Relaxed crystal structures

Rb2CdBr4 (I4/mmm), relaxed in r2SCAN+rVV10:
{"group": "I4/mmm", "cell": {"a": 5.455, "c": 16.862}, "sites": [["Rb", "4e", 0, 0, 0.3619], ["Cd", "2a", 0, 0, 0], ["Br", "4c", 0, 0.5, 0], ["Br", "4e", 0, 0, 0.1626]]}

Rb4CdBr6 (R-3c), relaxed in r2SCAN+rVV10:
{"group": "R-3c", "cell": {"a": 12.92, "c": 16.186}, "sites": [["Cd", "6b", 0, 0, 0], ["Rb", "6a", 0, 0, 0.25], ["Rb", "18e", 0.3773, 0, 0.25], ["Br", "36f", 0.1908, 0.0304, 0.1]]}

Rb2HfBr6 (I4/m), relaxed in r2SCAN+rVV10:
{"group": "I4/m", "cell": {"a": 7.471, "c": 10.585}, "sites": [["Hf", "2a", 0, 0, 0], ["Rb", "4d", 0, 0.5, 0.25], ["Br", "4e", 0, 0, 0.2462], ["Br", "8h", 0.2537, 0.2393, 0]]}

Rb2ThBr6 (P21/c), relaxed in r2SCAN+rVV10:
{"group": "P2_1/n", "cell": {"a": 7.647, "b": 8.023, "c": 10.921, "beta": 90.99}, "sites": [["Th", "2a", 0, 0, 0], ["Rb", "4e", 0.9792, 0.5656, 0.2504], ["Br", "4e", 0.0725, 0.9911, 0.2551], ["Br", "4e", 0.6984, 0.8006, 0.038], ["Br", "4e", 0.1992, 0.7052, 0.9665]]}

Rb4PbBr6 (R-3c), relaxed in r2SCAN+rVV10:
{"group": "R-3c", "cell": {"a": 13.19, "c": 16.373}, "sites": [["Pb", "6b", 0, 0, 0], ["Rb", "6a", 0, 0, 0.25], ["Rb", "18e", 0.3822, 0, 0.25], ["Br", "36f", 0.2004, 0.0338, 0.1069]]}

RbGaBr3 (P21/c), relaxed in r2SCAN+rVV10:
{"group": "P2_1/n", "cell": {"a": 10.76, "b": 8.822, "c": 7.348, "beta": 92.72}, "sites": [["Rb", "4e", 0.2539, 0.3738, -0.0553], ["Ga", "4e", 0.0603, 0.4028, 0.4345], ["Br", "4e", 0.2693, 0.4816, 0.3973], ["Br", "4e", 0.9703, 0.3106, 0.1525], ["Br", "4e", 0.0651, 0.184, 0.6316]]}

RbAlBr3 (P21/c), relaxed in r2SCAN:
{"group": "P2_1/n", "cell": {"a": 10.829, "b": 8.995, "c": 7.726, "beta": 93.96}, "sites": [["Rb", "4e", 0.2501, 0.3659, 0.9538], ["Al", "4e", 0.0631, 0.4013, 0.4319], ["Br", "4e", 0.2665, 0.4787, 0.3887], ["Br", "4e", 0.9693, 0.3156, 0.1646], ["Br", "4e", 0.0753, 0.1868, 0.6142]]}

RbGaBr3 (R-3), relaxed in r2SCAN+rVV10:
{"group": "R-3", "cell": {"a": 7.479, "c": 23.041}, "sites": [["Rb", "6c", 0, 0, 0.2239], ["Ga", "6c", 0, 0, 0.0516], ["Br", "18f", 0.1843, 0.3337, 0.0949]]}

Rb3Ga4AsBr12 (I23), relaxed in r2SCAN+rVV10:
{"group": "I23", "cell": {"a": 10.853}, "sites": [["As", "2a", 0, 0, 0], ["Rb", "6b", 0, 0.5, 0.5], ["Ga", "8c", 0.1292, 0.1292, 0.1292], ["Br", "24f", 0.2708, 0.2331, 0.0033]]}

Rb4Ga4SiBr12 (R3), relaxed in r2SCAN+rVV10:
{"group": "R3", "cell": {"a": 15.93, "c": 10.144}, "sites": [["Si", "3a", 0, 0, 0], ["Ga", "3a", 0, 0, 0.2341], ["Ga", "9b", 0.0789, 0.1689, 0.9458], ["Rb", "3a", 0, 0, 0.5966], ["Rb", "9b", 0.1762, 0.2931, 0.4044], ["Br", "9b", 0.8988, 0.8449, 0.3381], ["Br", "9b", 0.1538, 0.2057, 0.727], ["Br", "9b", 0.7342, 0.9509, 0.0805], ["Br", "9b", 0.2594, 0.0205, 0.9504]]}

Rb4Ga4SiBr12 (P1), relaxed in r2SCAN+rVV10:
{"group": "P1", "cell": {"a": 9.536, "b": 9.93, "c": 9.606, "alpha": 68.73, "beta": 71.67, "gamma": 104.86}, "sites": [["Rb", "1a", 0, 0, 0], ["Rb", "1a", 0.7638, 0.0549, 0.6138], ["Rb", "1a", 0.4623, 0.049, 0.1257], ["Rb", "1a", 0.3462, 0.4617, 0.4986], ["Ga", "1a", 0.9562, 0.5617, 0.2589], ["Ga", "1a", 0.7127, 0.6035, 0.9836], ["Ga", "1a", 0.9788, 0.3763, 0.9807], ["Ga", "1a", 0.1927, 0.8315, 0.7519], ["Si", "1a", 0.9613, 0.6073, 0.9928], ["Br", "1a", 0.6985, 0.6642, 0.731], ["Br", "1a", 0.0576, 0.7731, 0.3146], ["Br", "1a", 0.1076, 0.4092, 0.3093], ["Br", "1a", 0.9053, 0.3215, 0.7813], ["Br", "1a", 0.1263, 0.0381, 0.5995], ["Br", "1a", 0.4907, 0.3561, 0.1921], ["Br", "1a", 0.374, 0.8013, 0.5434], ["Br", "1a", 0.626, 0.7859, 0.0713], ["Br", "1a", 0.2368, 0.3619, 0.9157], ["Br", "1a", 0.3692, 0.9807, 0.8299], ["Br", "1a", 0.7868, 0.1282, 0.2322], ["Br", "1a", 0.6901, 0.4008, 0.4869]]}

Rb3Al4SbBr12 (I23), relaxed in r2SCAN+rVV10:
{"group": "I23", "cell": {"a": 11.004}, "sites": [["Sb", "2a", 0, 0, 0], ["Rb", "6b", 0, 0.5, 0.5], ["Al", "8c", 0.1375, 0.1375, 0.1375], ["Br", "24f", 0.2762, 0.2342, 0.0118]]}

Rb3Ga4SbBr12 (I23), relaxed in r2SCAN+rVV10:
{"group": "I23", "cell": {"a": 10.999}, "sites": [["Sb", "2a", 0, 0, 0], ["Rb", "6b", 0, 0.5, 0.5], ["Ga", "8c", 0.1364, 0.1364, 0.1364], ["Br", "24f", 0.2769, 0.235, 0.0091]]}

RbGaBr4 (Pnma), relaxed in r2SCAN+rVV10:
{"group": "Pnma", "cell": {"a": 11.351, "b": 7.413, "c": 9.949}, "sites": [["Rb", "4c", 0.189, 0.25, 0.2033], ["Ga", "4c", 0.0676, 0.25, 0.6878], ["Br", "4c", 0.899, 0.25, 0.5551], ["Br", "4c", 0.2416, 0.25, 0.5635], ["Br", "8d", 0.0696, 0.9984, 0.8295]]}
